Relaxed point defects in W5S12Li2 (P2)

Each is one defect in a periodic cell, named by the atoms that it adds and removes. Nearby atoms may have rearranged, and its site needn't be the most stable one. Unless it was free, the lattice is the bulk crystal's, which may come from another functional.

Li in place of one S atom (Li9S47W20, charge +1), loosely relaxed in r2SCAN+rVV10:
76
Lattice="12.5586 0 0.19 6.2793 -11.127 0.095 6.1946 0 -11.8357" pbc="T T T"
S 7.758 -0.921 -10.271
S 12.461 -9.255 -10.191
S 10.889 -6.474 -10.216
S 14.036 -6.477 -10.168
S 9.317 -3.697 -10.24
S 12.462 -3.693 -10.195
S 15.602 -3.693 -10.154
S 10.898 -0.907 -10.224
S 14.03 -0.921 -10.189
S 15.608 -9.253 -10.143
S 18.746 -9.257 -10.116
S 21.883 -9.25 -10.069
S 17.175 -6.475 -10.124
S 20.311 -6.48 -10.085
S 18.739 -3.699 -10.105
S 17.165 -0.915 -10.131
S 20.694 -10.298 -7.233
S 13.769 -10.527 -7.098
S 10.883 -2.438 -7.07
S 17.314 -2.642 -7.018
S 17.39 -8.389 -6.872
S 11.319 -7.877 -6.906
S 7.218 -5.294 -6.888
S 13.61 -4.786 -6.904
Li 12.698 -0.895 -6.622
Li 6.078 -0.999 -6.054
W 19.191 -9.304 -6.04
Li 15.547 -9.506 -5.791
W 12.57 -9.262 -5.759
W 5.959 -3.855 -5.823
Li 9.075 -3.854 -5.822
Li 9.57 -9.151 -5.691
W 12.23 -3.542 -5.74
Li 15.419 -3.553 -5.634
Li 12.574 -6.396 -5.422
Li 18.34 -6.726 -5.239
S 7.292 -2.555 -4.655
S 13.495 -2.084 -4.641
S 11.242 -10.511 -4.535
S 13.966 -8.148 -4.475
S 7.413 -8.493 -4.376
S 11.011 -4.787 -4.418
S 17.098 -4.907 -4.318
Li 19.05 -11.034 -3.322
S 6.31 -9.262 -1.453
S 4.749 -6.479 -1.495
S 7.885 -6.472 -1.452
S 3.173 -3.691 -1.525
S 6.307 -3.7 -1.475
S 1.617 -0.908 -1.54
S 4.745 -0.919 -1.5
S 7.884 -0.913 -1.464
S 9.459 -9.255 -1.431
S 12.593 -9.258 -1.391
S 11.025 -6.482 -1.407
S 14.167 -6.469 -1.367
S 9.448 -3.696 -1.436
S 12.596 -3.699 -1.389
S 11.027 -0.91 -1.418
S 15.736 -9.254 -1.348
W 3.153 -5.542 0.031
W 1.579 -2.768 0.008
W 6.293 -11.11 0.096
W 9.439 -11.098 0.131
W 4.718 -8.321 0.059
W 7.869 -8.324 0.108
W 11.004 -8.325 0.15
W 6.292 -5.544 0.087
W 9.434 -5.543 0.127
W 4.719 -2.763 0.06
W 7.859 -2.765 0.096
W 11.002 -2.766 0.142
W 12.573 -11.106 0.165
W 15.709 -11.101 0.214
W 14.142 -8.323 0.185
W 12.572 -5.544 0.17

Li in place of one S atom (Li9S47W20, charge +3), loosely relaxed in r2SCAN+rVV10:
76
Lattice="12.5586 0 0.19 6.2793 -11.127 0.095 6.1946 0 -11.8357" pbc="T T T"
W 9.401 -5.485 -11.767
W 7.828 -2.714 -11.787
W 10.961 -2.709 -11.756
W 12.545 -11.043 -11.675
W 15.685 -11.028 -11.652
W 10.953 -8.252 -11.695
W 12.54 -5.491 -11.691
W 15.684 -5.483 -11.659
W 21.966 -11.033 -11.573
W 17.255 -8.265 -11.642
W 20.394 -8.265 -11.612
W 14.126 -8.25 -11.643
W 18.822 -5.484 -11.627
W 17.255 -2.705 -11.646
S 10.933 -6.4 -10.155
S 9.371 -3.642 -10.216
S 12.511 -3.621 -10.168
S 7.815 -0.865 -10.217
S 10.956 -0.854 -10.205
S 14.09 -0.875 -10.189
S 12.514 -9.191 -10.116
S 15.673 -9.191 -10.081
S 18.809 -9.202 -10.079
S 14.096 -6.399 -10.098
S 17.238 -6.416 -10.078
S 20.364 -6.424 -10.056
S 15.655 -3.629 -10.117
S 18.794 -3.639 -10.062
S 17.223 -0.856 -10.073
S 21.917 -9.197 -9.998
Li 12.539 -1.421 -8.356
S 10.385 -2.527 -7.256
S 20.76 -10.91 -7.102
S 7.315 -5.377 -7.086
S 13.654 -10.525 -6.973
S 17.485 -9.673 -6.982
S 11.149 -7.888 -6.989
S 13.582 -3.848 -6.895
S 17.301 -2.776 -6.869
Li 18.468 -7.127 -5.862
Li 12.586 -6.15 -5.911
W 6 -4.115 -5.852
W 19.145 -10.399 -5.786
Li 9.483 -9.243 -5.777
Li 8.956 -4.079 -5.813
W 11.849 -3.096 -5.793
Li 6.038 -1.072 -5.776
Li 15.366 -9.404 -5.702
W 12.447 -9.158 -5.748
Li 15.634 -3.937 -5.529
S 13.829 -7.869 -4.605
S 7.257 -2.874 -4.555
S 12.318 -1.15 -4.615
S 17.226 -5.452 -4.514
S 11.043 -4.62 -4.494
S 11.173 -10.367 -4.434
S 19.812 -8.86 -4.385
Li 19.13 -10.83 -2.725
S 3.223 -3.644 -1.501
S 1.684 -0.854 -1.481
S 4.79 -0.852 -1.467
S 9.498 -9.184 -1.373
S 12.648 -9.189 -1.36
S 6.366 -9.145 -1.353
S 4.806 -6.426 -1.435
S 7.937 -6.419 -1.393
S 11.076 -6.42 -1.366
S 6.356 -3.663 -1.438
S 9.517 -3.648 -1.401
S 12.649 -3.636 -1.35
S 7.951 -0.85 -1.437
S 15.803 -9.189 -1.296
S 14.222 -6.414 -1.331
S 11.079 -0.843 -1.348
W 7.918 -2.718 0.112
W 12.629 -11.039 0.182

Li in place of one S atom (Li9S47W20, charge -1), relaxed in r2SCAN+rVV10:
76
Lattice="12.5586 0 0.19 6.2793 -11.127 0.095 6.1946 0 -11.8357" pbc="T T T"
W 11.037 -8.31 -11.761
W 9.347 -5.567 -11.755
W 7.76 -2.787 -11.8
W 9.295 -0.001 -11.783
W 15.598 -5.565 -11.652
W 12.477 -5.544 -11.739
W 10.9 -2.77 -11.745
W 14.047 -2.772 -11.697
W 15.653 -0.003 -11.684
W 18.754 -11.116 -11.615
W 17.159 -8.345 -11.625
W 20.349 -8.349 -11.578
W 18.753 -5.576 -11.598
W 17.186 -2.785 -11.647
S 7.693 -0.902 -10.264
S 10.936 -6.5 -10.183
S 9.314 -3.704 -10.204
S 12.448 -3.7 -10.171
S 10.858 -0.913 -10.195
S 15.471 -9.265 -10.135
S 18.729 -9.281 -10.05
S 13.957 -6.51 -10.127
S 17.143 -6.5 -10.066
S 15.586 -3.702 -10.102
S 18.732 -3.714 -10.061
S 14.038 -0.921 -10.147
S 17.207 -0.884 -10.102
S 21.991 -9.273 -10.029
S 20.316 -6.508 -10.022
Li 12.412 -9.351 -9.174
S 11.202 -8.068 -7.217
S 13.816 -10.539 -7.15
S 7.569 -4.941 -7.092
S 17.513 -8.002 -6.976
S 13.865 -4.91 -7.034
S 11.23 -2.463 -7.042
S 17.505 -2.478 -6.959
S 20.106 -10.513 -6.947
Li 9.336 -9.277 -5.89
W 12.503 -9.279 -5.886
Li 12.488 -6.487 -5.918
W 6.239 -3.701 -5.863
Li 6.232 -0.929 -5.9
Li 15.674 -9.267 -5.832
Li 9.383 -3.701 -5.817
W 12.52 -3.711 -5.777
Li 12.523 -0.923 -5.763
W 18.785 -9.267 -5.707
Li 18.798 -6.486 -5.665
Li 15.655 -3.695 -5.708
S 11.174 -10.483 -4.616
S 7.534 -8.053 -4.617
S 13.797 -8.032 -4.628
S 11.194 -4.995 -4.581
S 7.525 -2.442 -4.603
S 17.432 -10.495 -4.487
S 13.794 -2.48 -4.481
S 17.475 -4.933 -4.429
S 1.606 -0.958 -1.551
S 6.308 -9.3 -1.503
S 4.728 -6.504 -1.478
S 3.161 -3.724 -1.487
S 6.302 -3.688 -1.452
S 4.727 -0.915 -1.462
S 9.404 -9.255 -1.385
S 7.883 -6.486 -1.438
S 9.443 -3.724 -1.385
S 11.002 -0.97 -1.406
S 7.879 -0.914 -1.412
S 12.582 -9.259 -1.321
S 15.762 -9.256 -1.285
S 11.007 -6.509 -1.336
S 14.156 -6.51 -1.295
S 12.578 -3.743 -1.334
W 7.727 -8.29 0.107
W 12.553 -0.014 0.115

Li in place of one S atom (Li9S47W20, charge +2, atomic moments summing to 0.8 μB), relaxed in r2SCAN+rVV10:
76
Lattice="12.5586 0 0.19 6.2793 -11.127 0.095 6.1946 0 -11.8357" pbc="T T T"
W 9.402 -5.451 -11.771
W 7.829 -2.682 -11.781
W 12.544 -11.01 -11.669
W 10.954 -8.222 -11.7
W 12.541 -5.46 -11.692
W 15.683 -5.447 -11.656
W 10.96 -2.667 -11.745
W 15.691 -10.998 -11.639
W 21.965 -11.001 -11.563
W 14.123 -8.22 -11.648
W 17.255 -8.23 -11.637
W 20.392 -8.231 -11.614
W 18.821 -5.449 -11.626
W 17.253 -2.668 -11.633
S 10.932 -6.371 -10.159
S 9.371 -3.612 -10.213
S 12.51 -3.592 -10.166
S 7.817 -0.835 -10.211
S 10.969 -0.816 -10.181
S 14.079 -0.827 -10.181
S 12.513 -9.156 -10.118
S 15.671 -9.155 -10.077
S 18.81 -9.163 -10.076
S 14.095 -6.37 -10.1
S 17.237 -6.38 -10.075
S 20.366 -6.391 -10.061
S 15.651 -3.594 -10.108
S 18.796 -3.61 -10.057
S 17.221 -0.82 -10.06
S 21.916 -9.16 -9.996
Li 12.793 -1.9 -8.278
S 10.315 -2.48 -7.233
S 7.273 -5.522 -7.104
S 14.466 -0.173 -7.061
S 13.685 -10.525 -7.022
S 11.129 -7.944 -7.014
S 17.512 -9.544 -6.918
S 17.361 -2.832 -6.937
S 13.538 -3.787 -6.691
Li 9.485 -9.486 -5.957
Li 12.471 -6.126 -5.874
W 5.98 -4.218 -5.892
Li 8.934 -4.187 -5.929
W 19.129 -10.492 -5.764
Li 15.392 -9.348 -5.786
W 12.45 -9.196 -5.781
Li 18.519 -7.327 -5.793
Li 6.137 -1.149 -5.845
W 11.7 -3.043 -5.688
Li 15.639 -3.819 -5.541
S 13.797 -7.882 -4.628
S 17.141 -5.491 -4.57
S 7.259 -3 -4.591
S 11.208 -10.459 -4.489
S 20.02 -8.922 -4.461
S 10.877 -4.635 -4.467
S 12.059 -1.077 -4.498
Li 19.406 -10.707 -2.867
S 3.225 -3.603 -1.496
S 1.685 -0.82 -1.468
S 4.79 -0.817 -1.458
S 9.502 -9.157 -1.368
S 12.644 -9.153 -1.36
S 6.363 -9.129 -1.364
S 4.808 -6.393 -1.439
S 7.939 -6.386 -1.394
S 11.074 -6.386 -1.361
S 6.355 -3.622 -1.429
S 9.516 -3.605 -1.391
S 7.95 -0.813 -1.432
S 15.801 -9.16 -1.294
S 14.22 -6.378 -1.334
S 12.646 -3.597 -1.344
S 11.081 -0.806 -1.332
W 7.918 -2.676 0.119
W 12.626 -11.003 0.189

W in place of one Li atom (Li7S48W21, charge +3), loosely relaxed in r2SCAN+rVV10:
76
Lattice="12.5586 0 0.19 6.2793 -11.127 0.095 6.1946 0 -11.8357" pbc="T T T"
W 9.446 -5.677 -11.774
W 7.877 -2.892 -11.793
W 11.008 -2.906 -11.758
W 12.582 -0.137 -11.729
S 12.542 -9.399 -10.221
S 10.99 -6.619 -10.203
S 14.122 -6.62 -10.183
S 17.256 -6.613 -10.186
S 12.566 -3.852 -10.201
S 9.418 -3.833 -10.212
S 10.976 -1.053 -10.2
S 14.13 -1.06 -10.15
S 7.84 -1.043 -10.241
S 15.683 -9.394 -10.146
S 18.816 -9.398 -10.091
S 20.388 -6.606 -10.064
S 15.693 -3.845 -10.149
S 18.829 -3.846 -10.092
S 17.249 -1.048 -10.133
S 21.966 -9.395 -10.043
S 11.413 -3.012 -7.337
S 17.698 -2.394 -7.218
S 12.949 -9.163 -7.123
S 19.857 -10.179 -7
S 17.316 -7.584 -7.028
S 14.268 -5.103 -6.949
S 7.766 -4.808 -6.931
Li 6.301 -0.45 -6.555
Li 15.402 -9.016 -6.522
Li 12.15 -0.876 -6.408
W 12.942 -3.739 -5.969
Li 16.003 -3.553 -5.888
W 6.446 -3.358 -5.935
W 18.305 -9.135 -5.841
Li 9.416 -3.347 -5.847
S 9.883 -7.401 -5.491
Li 18.752 -6.25 -5.486
W 11.646 -8.914 -5.39
S 16.787 -10.581 -5.164
Li 8.562 -9.708 -5.128
S 14.042 -2.08 -5.113
S 7.698 -1.834 -4.964
S 10.909 -10.797 -4.655
S 5.142 -4.413 -4.519
S 19.317 -8.193 -4.146
S 11.809 -4.603 -4.134
S 13.047 -8.005 -3.827
W 11.231 -6.716 -3.795
S 6.383 -9.419 -1.46
S 4.824 -6.614 -1.494
S 7.95 -6.621 -1.475
S 3.267 -3.829 -1.5
S 6.405 -3.824 -1.464
S 1.696 -1.058 -1.535
S 4.837 -1.067 -1.48
S 9.522 -9.418 -1.44
S 11.073 -6.65 -1.408
S 9.535 -3.809 -1.443
S 7.972 -1.055 -1.441
S 11.107 -1.049 -1.409
S 12.698 -9.439 -1.344
S 15.812 -9.396 -1.335
S 14.291 -6.61 -1.331
S 12.706 -3.796 -1.342
W 0.097 -0.13 -0.006
W 3.238 -0.125 0.043
W 4.799 -8.463 0.06
W 7.945 -8.466 0.092
W 11.085 -8.5 0.14
W 6.377 -5.686 0.075
W 9.489 -5.671 0.103
W 7.956 -2.898 0.113
W 9.514 -0.115 0.132
W 14.223 -8.47 0.216
W 12.686 -5.665 0.158
W 11.083 -2.898 0.157

W in place of one Li atom (Li7S48W21, charge -1), relaxed in r2SCAN+rVV10:
76
Lattice="12.5586 0 0.19 6.2793 -11.127 0.095 6.1946 0 -11.8357" pbc="T T T"
W 10.905 -2.784 -11.763
S 7.741 -0.942 -10.254
S 12.451 -9.284 -10.18
S 10.88 -6.496 -10.208
S 14.02 -6.505 -10.162
S 9.31 -3.716 -10.228
S 12.45 -3.72 -10.18
S 10.881 -0.936 -10.204
S 14.019 -0.942 -10.162
S 15.591 -9.282 -10.131
S 18.73 -9.285 -10.088
S 17.159 -6.499 -10.112
S 20.299 -6.505 -10.067
S 15.59 -3.718 -10.132
S 18.731 -3.719 -10.088
S 17.159 -0.935 -10.112
S 21.87 -9.281 -10.038
S 11.262 -7.888 -7.061
S 7.563 -4.94 -7.115
S 13.937 -10.527 -6.957
S 17.502 -8.017 -6.952
S 13.816 -5.084 -7.022
S 17.498 -2.461 -6.95
S 11.139 -2.442 -7.013
S 20.128 -10.497 -6.924
W 6.232 -3.703 -5.874
Li 6.237 -0.908 -5.875
Li 9.408 -9.276 -5.823
W 12.521 -9.282 -5.774
W 12.518 -6.483 -5.763
Li 9.391 -3.676 -5.843
W 12.513 -3.685 -5.78
Li 12.514 -0.927 -5.794
Li 15.643 -9.28 -5.727
W 18.805 -9.258 -5.685
Li 18.799 -6.482 -5.687
Li 15.629 -3.686 -5.715
S 11.11 -10.525 -4.587
S 7.543 -8.01 -4.608
S 7.523 -2.466 -4.604
S 13.882 -2.432 -4.556
S 13.778 -7.893 -4.478
S 11.213 -5.073 -4.524
S 17.463 -4.951 -4.451
S 17.483 -10.498 -4.447
S 6.303 -9.284 -1.463
S 4.734 -6.505 -1.486
S 3.163 -3.716 -1.515
S 6.301 -3.72 -1.465
S 1.596 -0.933 -1.536
S 4.733 -0.941 -1.489
S 9.441 -9.283 -1.419
S 12.581 -9.285 -1.372
S 7.874 -6.5 -1.44
S 11.013 -6.507 -1.39
S 9.442 -3.718 -1.42
S 12.581 -3.72 -1.372
S 7.873 -0.935 -1.44
S 11.014 -0.942 -1.39
S 15.721 -9.281 -1.325
S 14.153 -6.496 -1.343
W 3.141 -5.565 0.047
W 0.002 -0.004 0.001
W 3.142 -0.004 0.048
W 4.711 -8.351 0.072
W 7.849 -8.351 0.118
W 6.28 -5.567 0.094
W 9.42 -5.567 0.142
W 7.849 -2.788 0.116
W 6.278 -0.006 0.094
W 9.42 -0.003 0.142
W 10.99 -8.352 0.167
W 14.128 -8.351 0.211
W 12.559 -5.567 0.19
W 10.99 -2.788 0.167
W 14.129 -2.786 0.21

W in place of one S atom (Li8S47W21, charge +2, atomic moments summing to 1.7 μB), loosely relaxed in r2SCAN+rVV10:
76
Lattice="12.5586 0 0.19 6.2793 -11.127 0.095 6.1946 0 -11.8357" pbc="T T T"
W 6.255 0.001 -11.762
W 9.405 -5.638 -11.723
W 12.577 -5.624 -11.711
W 7.835 -2.839 -11.737
W 10.98 -2.831 -11.697
W 9.389 -0.035 -11.707
W 12.553 -0.041 -11.663
W 14.049 -8.416 -11.645
W 17.246 -8.387 -11.586
W 15.691 -5.624 -11.607
W 18.831 -5.621 -11.562
W 14.131 -2.831 -11.64
W 17.271 -2.836 -11.584
W 15.72 -0.056 -11.645
W 20.415 -8.378 -11.543
S 11.036 -6.583 -10.172
S 9.394 -3.775 -10.162
S 7.795 -0.978 -10.194
S 15.62 -9.316 -10.065
S 14.061 -6.584 -10.088
S 12.529 -3.774 -10.128
S 15.668 -3.766 -10.053
S 10.95 -0.977 -10.137
S 14.11 -0.98 -10.096
S 22.038 -9.362 -9.962
S 18.806 -9.319 -10.014
S 17.234 -6.547 -10.023
S 20.383 -6.55 -9.976
S 18.815 -3.777 -10.01
S 17.251 -0.95 -10.041
W 11.68 -8.779 -9.201
S 13.32 -9.965 -8.017
S 10.508 -7.899 -7.276
S 17.504 -2.725 -7.171
S 13.921 -4.918 -6.968
S 11.319 -2.434 -6.988
S 19.675 -10.52 -6.942
S 7.674 -5.015 -6.897
Li 6.441 -0.929 -6.931
S 17.439 -7.68 -6.713
W 12.029 -9.257 -6.28
Li 12.212 -6.408 -6.171
Li 8.978 -9.551 -5.925
W 6.347 -3.575 -5.904
Li 9.47 -3.618 -5.793
W 12.599 -3.684 -5.718
W 18.58 -9.182 -5.596
Li 15.609 -8.819 -5.551
Li 15.744 -3.688 -5.622
Li 12.304 -0.886 -5.452
S 11.02 -10.896 -5.304
Li 18.9 -6.367 -5.219
S 7.619 -1.987 -5.067
S 13.302 -8.163 -4.887
S 7.514 -8.222 -4.483
S 11.253 -4.96 -4.537
S 17.153 -10.337 -4.384
S 5.116 -4.576 -4.387
S 13.85 -2.436 -4.417
S 4.81 -6.524 -1.475
S 6.378 -9.344 -1.439
S 7.972 -6.581 -1.375
S 3.231 -3.77 -1.436
S 6.395 -3.743 -1.396
S 1.641 -0.968 -1.448
S 4.798 -0.967 -1.411
S 7.948 -0.985 -1.37
S 9.485 -9.307 -1.334
S 12.654 -9.315 -1.285
S 15.765 -9.34 -1.294
S 11.087 -6.552 -1.309
S 14.223 -6.553 -1.279
S 9.53 -3.772 -1.336
S 12.659 -3.775 -1.29
S 11.123 -0.989 -1.323
W 4.803 -8.402 0.019

W in place of one S atom (Li8S47W21, charge -2), loosely relaxed in r2SCAN+rVV10:
76
Lattice="12.5586 0 0.19 6.2793 -11.127 0.095 6.1946 0 -11.8357" pbc="T T T"
S 7.615 -0.876 -10.391
S 12.369 -9.284 -10.308
S 10.79 -6.467 -10.267
S 9.206 -3.674 -10.304
S 10.781 -0.885 -10.278
S 15.504 -9.236 -10.193
S 13.933 -6.467 -10.209
S 17.077 -6.456 -10.159
S 12.36 -3.672 -10.237
S 15.516 -3.659 -10.193
S 18.644 -3.68 -10.153
S 13.936 -0.894 -10.214
S 17.113 -0.863 -10.232
S 18.65 -9.236 -10.144
S 21.787 -9.238 -10.106
S 20.213 -6.467 -10.143
S 7.331 -5.281 -7.282
S 10.463 -2.637 -7.315
S 11.848 -8.055 -7.046
S 14.39 -10.671 -6.92
S 17.441 -2.629 -6.891
S 13.811 -4.151 -6.735
Li 10.878 -0.508 -6.318
S 21.18 -11.092 -6.07
S 17.813 -9.283 -6.099
Li 9.099 -4.181 -6.012
Li 15.098 -2.331 -5.971
Li 6.501 -1.121 -5.98
W 6.079 -4.078 -5.928
W 13.149 -9.289 -5.768
W 11.938 -3.346 -5.79
Li 10.026 -9.21 -5.668
Li 18.887 -7.106 -5.727
Li 12.926 -6.217 -5.699
W 19.688 -9.893 -4.881
S 10.991 -4.998 -4.654
S 14.412 -7.942 -4.574
S 17.388 -5.426 -4.588
S 7.444 -2.943 -4.622
S 11.847 -10.487 -4.468
S 8.144 -8.007 -4.5
S 12.331 -1.647 -4.505
Li 16.629 -9.266 -4.023
W 18.851 -11.064 -2.901
S 1.608 -0.904 -1.763
S 6.202 -9.164 -1.648
S 3.077 -3.679 -1.587
S 10.841 -0.883 -1.565
S 9.371 -9.227 -1.501
S 4.645 -6.449 -1.541
S 7.793 -6.439 -1.489
S 6.213 -3.682 -1.513
S 9.359 -3.674 -1.473
S 12.491 -3.686 -1.459
S 4.658 -0.895 -1.547
S 7.767 -0.896 -1.511
S 12.494 -9.229 -1.428
S 15.634 -9.243 -1.409
S 10.917 -6.459 -1.448
S 14.06 -6.452 -1.417
W 7.787 -8.317 0.048
W 6.194 -5.525 0.045
W 4.616 -2.745 0.009
W 9.332 -11.058 0.061
W 12.476 -11.083 0.128
W 18.757 -11.074 0.102
W 10.905 -8.302 0.11
W 14.044 -8.304 0.141
W 9.333 -5.518 0.097
W 12.468 -5.528 0.123
W 14.021 -2.759 0.136
W 7.763 -2.739 0.06
W 10.931 -2.747 0.103
W 15.599 -11.072 0.162
W 17.168 -8.32 0.183
W 15.607 -5.524 0.169

W in place of one S atom (Li8S47W21, charge +1, atomic moments summing to 0.9 μB), loosely relaxed in r2SCAN+rVV10:
76
Lattice="12.5586 0 0.19 6.2793 -11.127 0.095 6.1946 0 -11.8357" pbc="T T T"
W 9.404 -5.639 -11.729
W 12.581 -5.598 -11.708
W 7.823 -2.839 -11.73
W 10.968 -2.822 -11.688
W 9.376 -0.03 -11.669
W 12.538 -0.038 -11.651
W 12.483 -11.111 -11.62
W 14.013 -8.367 -11.594
W 17.238 -8.379 -11.572
W 15.684 -5.614 -11.596
W 18.827 -5.621 -11.556
W 14.116 -2.822 -11.636
W 17.26 -2.834 -11.574
W 15.695 -0.066 -11.639
W 20.413 -8.383 -11.541
S 11.045 -6.59 -10.193
S 9.386 -3.783 -10.158
S 7.772 -0.991 -10.175
S 14.046 -6.543 -10.056
S 12.518 -3.76 -10.121
S 10.943 -0.976 -10.116
S 14.091 -0.979 -10.086
S 22.055 -9.372 -9.965
S 15.617 -9.292 -10.041
S 18.805 -9.313 -10.004
S 20.386 -6.552 -9.976
S 17.23 -6.54 -10.013
S 15.655 -3.758 -10.045
S 18.808 -3.779 -10.004
S 17.212 -0.957 -10.015
W 11.797 -8.822 -9.331
S 13.372 -10.028 -8.07
S 10.603 -7.908 -7.378
S 17.494 -2.759 -7.174
S 13.93 -4.906 -6.953
S 11.319 -2.435 -6.976
Li 6.427 -0.945 -6.97
S 19.697 -10.52 -6.945
S 7.672 -5.034 -6.884
S 17.463 -7.686 -6.711
W 12.074 -9.27 -6.367
Li 12.223 -6.427 -6.183
Li 9.031 -9.489 -6
W 6.342 -3.587 -5.904
Li 9.466 -3.625 -5.793
W 12.596 -3.689 -5.705
W 18.607 -9.185 -5.593
Li 15.627 -8.852 -5.579
Li 15.741 -3.678 -5.6
Li 12.325 -0.887 -5.456
S 11.023 -10.886 -5.38
Li 18.899 -6.374 -5.197
S 7.613 -1.989 -5.085
S 13.35 -8.181 -4.955
S 7.543 -8.222 -4.488
S 11.247 -4.977 -4.54
S 17.181 -10.342 -4.381
S 5.114 -4.577 -4.378
S 13.839 -2.443 -4.394
S 4.812 -6.516 -1.481
S 6.385 -9.343 -1.413
S 7.966 -6.567 -1.357
S 3.221 -3.763 -1.431
S 6.38 -3.724 -1.397
S 4.771 -0.952 -1.391
S 7.924 -0.982 -1.368
S 1.624 -0.949 -1.406
S 15.745 -9.351 -1.301
S 9.46 -9.307 -1.287
S 12.638 -9.313 -1.274
S 11.079 -6.551 -1.297
S 14.217 -6.555 -1.275
S 9.521 -3.766 -1.327
S 12.649 -3.773 -1.281
S 11.112 -0.985 -1.303
W 4.792 -8.415 0.01

W in place of one S atom (Li8S47W21, charge -1, atomic moments summing to 0.7 μB), loosely relaxed in r2SCAN+rVV10:
76
Lattice="12.5586 0 0.19 6.2793 -11.127 0.095 6.1946 0 -11.8357" pbc="T T T"
S 7.636 -0.887 -10.376
S 12.377 -9.274 -10.295
S 10.794 -6.462 -10.274
S 9.213 -3.671 -10.317
S 10.793 -0.884 -10.274
S 15.513 -9.227 -10.184
S 13.939 -6.459 -10.209
S 20.222 -6.457 -10.151
S 17.088 -6.447 -10.164
S 12.362 -3.669 -10.24
S 15.515 -3.661 -10.194
S 18.654 -3.666 -10.172
S 13.938 -0.89 -10.21
S 17.104 -0.875 -10.22
S 18.66 -9.229 -10.144
S 21.793 -9.228 -10.106
S 7.318 -5.298 -7.283
S 10.44 -2.653 -7.294
S 11.849 -8.077 -7.06
S 14.396 -10.68 -6.906
S 17.432 -2.642 -6.922
S 13.778 -4.165 -6.789
Li 10.814 -0.516 -6.27
S 21.187 -11.088 -6.09
S 17.79 -9.316 -6.037
Li 9.075 -4.211 -5.983
Li 15.116 -2.342 -6.002
Li 6.483 -1.129 -5.988
W 6.058 -4.088 -5.943
W 13.146 -9.295 -5.765
W 11.932 -3.374 -5.805
Li 10.031 -9.198 -5.67
Li 18.88 -7.114 -5.733
Li 12.926 -6.231 -5.747
W 19.707 -9.904 -4.883
S 11.001 -5.03 -4.67
S 14.373 -7.919 -4.56
S 17.36 -5.429 -4.601
S 7.416 -2.945 -4.636
S 11.843 -10.489 -4.466
S 8.136 -8.013 -4.474
S 12.372 -1.698 -4.504
Li 16.573 -9.067 -4.008
W 18.853 -11.078 -2.933
S 1.587 -0.883 -1.696
S 6.228 -9.184 -1.623
S 3.095 -3.678 -1.603
S 9.379 -9.225 -1.492
S 4.658 -6.453 -1.547
S 10.924 -6.457 -1.452
S 7.799 -6.44 -1.491
S 6.219 -3.678 -1.518
S 9.347 -3.68 -1.485
S 12.491 -3.682 -1.462
S 4.661 -0.885 -1.546
S 7.775 -0.892 -1.508
S 10.851 -0.902 -1.516
S 12.501 -9.227 -1.428
S 15.642 -9.241 -1.405
S 14.067 -6.449 -1.424
W 7.794 -8.31 0.05
W 6.201 -5.522 0.041
W 4.624 -2.74 0.004
W 9.343 -11.052 0.075
W 12.482 -11.078 0.13
W 18.763 -11.082 0.141
W 10.913 -8.298 0.111
W 14.051 -8.297 0.136
W 9.339 -5.516 0.092
W 12.477 -5.52 0.115
W 7.766 -2.737 0.059
W 10.909 -2.749 0.085
W 14.042 -2.75 0.111
W 15.601 -11.072 0.171
W 17.182 -8.317 0.184
W 15.616 -5.52 0.157

S in place of one Li atom (Li7S49W20, charge +1), relaxed in r2SCAN+rVV10:
76
Lattice="12.5586 0 0.19 6.2793 -11.127 0.095 6.1946 0 -11.8357" pbc="T T T"
W 10.941 -8.326 -11.756
W 9.379 -5.539 -11.777
W 7.812 -2.76 -11.801
W 10.953 -2.759 -11.762
W 12.518 -11.107 -11.723
W 15.661 -11.104 -11.691
W 14.086 -8.324 -11.713
W 15.661 -5.539 -11.686
W 17.231 -2.758 -11.658
W 21.937 -11.105 -11.596
W 20.365 -8.325 -11.618
W 18.8 -5.545 -11.633
S 12.489 -9.251 -10.175
S 10.925 -6.474 -10.203
S 14.062 -6.479 -10.157
S 9.362 -3.687 -10.219
S 12.501 -3.692 -10.189
S 7.791 -0.911 -10.242
S 10.928 -0.908 -10.205
S 14.064 -0.912 -10.155
S 15.636 -9.255 -10.133
S 18.773 -9.261 -10.085
S 17.204 -6.476 -10.104
S 20.344 -6.484 -10.057
S 15.637 -3.685 -10.133
S 18.775 -3.693 -10.078
S 17.199 -0.908 -10.101
S 21.906 -9.261 -10.034
S 7.541 -4.923 -7.219
S 14.227 -4.776 -7.223
S 13.656 -10.122 -7.063
S 11.428 -2.534 -7.123
S 17.425 -8.156 -6.961
S 10.344 -8.297 -6.937
S 11.738 -6.826 -6.885
S 17.492 -2.425 -6.935
S 20.006 -10.716 -6.49
Li 9.329 -3.578 -6.22
W 12.707 -3.896 -5.987
Li 6.234 -0.758 -5.954
W 6.316 -3.635 -5.922
Li 18.746 -6.503 -5.809
W 12.353 -8.983 -5.746
Li 15.48 -9.098 -5.626
Li 15.83 -3.695 -5.569
W 18.576 -9.351 -5.525
Li 12.234 -1.084 -5.343
S 11.364 -5.588 -5.168
Li 8.973 -9.634 -4.989
S 7.69 -2.339 -4.797
S 11.251 -10.418 -4.462
S 7.201 -8.026 -4.427
S 13.664 -7.934 -4.367
S 17.65 -4.87 -4.396
S 17.135 -10.493 -4.321
S 13.643 -2.84 -4.34
S 4.774 -6.48 -1.477
S 3.208 -3.693 -1.504
S 6.352 -3.691 -1.464
S 1.636 -0.909 -1.526
S 4.779 -0.915 -1.484
S 6.339 -9.265 -1.445
S 9.482 -9.254 -1.416
S 12.627 -9.257 -1.367
S 7.921 -6.471 -1.433
S 11.059 -6.471 -1.388
S 9.493 -3.693 -1.416
S 7.92 -0.908 -1.442
S 11.063 -0.916 -1.377
S 15.761 -9.252 -1.317
S 14.2 -6.47 -1.332
S 12.626 -3.698 -1.347
W 6.326 -5.541 0.095
W 7.899 -2.757 0.117
W 12.606 -11.106 0.19
W 11.035 -8.323 0.167
